Relaxed surfaces of NiPd2Te2 (C2)

Miller indices refer to the conventional cell with roughly a = 6.5 Å, b = 6.7 Å, c = 4.7 Å, beta = 91.7°. A slab's termination, or an adsorbate's site, needn't be the most stable one. Unless it was free, the lattice is the bulk crystal's, which may come from another functional.

A (001) slab (2 Ni, 4 Pd and 4 Te atoms), relaxed in RPBE:
10
Lattice="4.6701 0 0 -0.1367 4.6681 0 0 0 21.6138" pbc="T T F"
Te 1.237 1.184 7.064
Pd 3.575 2.399 7.295
Ni 1.186 3.553 8.343
Pd 2.202 1.268 9.61
Te 3.513 3.66 9.591
Te 0.978 1.049 12.023
Pd 3.33 2.43 12.004
Ni 1.017 3.379 13.271
Pd 2.24 1.025 14.319
Te 3.386 3.397 14.55

A (001) slab with OH added as an adsorbate (1 H, 4 Ni, 1 O, 8 Pd and 8 Te atoms), relaxed in RPBE with the first 10 atoms held:
22
Lattice="4.5333 4.6681 0 -4.8068 4.6681 0 0 0 21.6138" pbc="T T F"
Te -3.57 5.852 5.814
Te 1.1 5.852 5.814
Pd -1.095 2.399 6.045
Pd -1.232 7.067 6.045
Ni -3.484 3.553 7.093
Ni 1.186 3.553 7.093
Te -1.157 3.66 8.341
Te 3.513 3.66 8.341
Pd -2.605 5.937 8.36
Pd 2.065 5.937 8.36
Pd -1.285 2.505 10.734
Te 0.974 1.046 10.771
Pd -1.483 6.997 10.777
Te 0.961 5.721 10.9
Ni 0.825 7.993 12.042
Ni 1.018 3.46 12.063
Pd 2.552 5.708 13.099
Te -1.406 3.671 13.168
Pd -3.087 5.719 13.312
Te -1.487 7.845 13.285
O -0.222 1.026 14.506
H -0.295 1.778 15.12

A (001) slab with OH added as an adsorbate (1 H, 4 Ni, 1 O, 8 Pd and 8 Te atoms), relaxed in RPBE with the first 10 atoms held:
22
Lattice="4.5333 4.6681 0 -4.8068 4.6681 0 0 0 21.6138" pbc="T T F"
Te -3.57 5.852 5.814
Te 1.1 5.852 5.814
Pd -1.095 2.399 6.045
Pd -1.232 7.067 6.045
Ni -3.484 3.553 7.093
Ni 1.186 3.553 7.093
Te -1.157 3.66 8.341
Te 3.513 3.66 8.341
Pd -2.605 5.937 8.36
Pd 2.065 5.937 8.36
Pd -1.332 2.413 10.745
Te 1.029 1.06 10.817
Te 0.829 5.754 10.754
Pd -1.492 7.129 10.784
Ni 0.974 3.441 12.002
Ni 0.878 8.086 12.017
Pd 2.01 5.757 13.09
Te -1.319 3.433 13.239
Pd -2.645 5.801 13.218
Te 3.369 3.517 13.254
O -2.578 5.468 15.239
H -2.315 6.281 15.705

A (001) slab with OH added as an adsorbate (1 H, 4 Ni, 1 O, 8 Pd and 8 Te atoms), relaxed in RPBE with the first 10 atoms held:
22
Lattice="4.5333 4.6681 0 -4.8068 4.6681 0 0 0 21.6138" pbc="T T F"
Te -3.57 5.852 5.814
Te 1.1 5.852 5.814
Pd -1.095 2.399 6.045
Pd -1.232 7.067 6.045
Ni -3.484 3.553 7.093
Ni 1.186 3.553 7.093
Te -1.157 3.66 8.341
Te 3.513 3.66 8.341
Pd -2.605 5.937 8.36
Pd 2.065 5.937 8.36
Te 0.996 1.07 10.814
Pd -1.354 2.419 10.778
Te 0.823 5.744 10.755
Pd -1.479 7.145 10.764
Ni 0.981 3.427 12.05
Ni 0.849 8.104 12.034
Pd -2.588 5.8 13.125
Pd 1.944 5.78 13.134
Te 3.347 3.594 13.233
Te -1.337 3.43 13.292
O -1.675 6.754 14.981
H -0.784 6.379 15.113

A (001) slab (4 Ni, 8 Pd and 8 Te atoms), relaxed in RPBE with the first 10 atoms held:
20
Lattice="4.5333 4.6681 0 -4.8068 4.6681 0 0 0 21.6138" pbc="T T F"
Te -3.57 5.852 5.814
Te 1.1 5.852 5.814
Pd -1.095 2.399 6.045
Pd -1.232 7.067 6.045
Ni -3.484 3.553 7.093
Ni 1.186 3.553 7.093
Te -1.157 3.66 8.341
Te 3.513 3.66 8.341
Pd -2.605 5.937 8.36
Pd 2.065 5.937 8.36
Te 0.982 1.047 10.775
Pd -1.334 2.429 10.754
Te 0.844 5.713 10.776
Pd -1.471 7.098 10.754
Ni 1.026 3.371 12.027
Ni 0.888 8.04 12.025
Pd -2.558 5.682 13.067
Pd 2.113 5.683 13.065
Te -1.275 3.385 13.305
Te -1.412 8.053 13.307
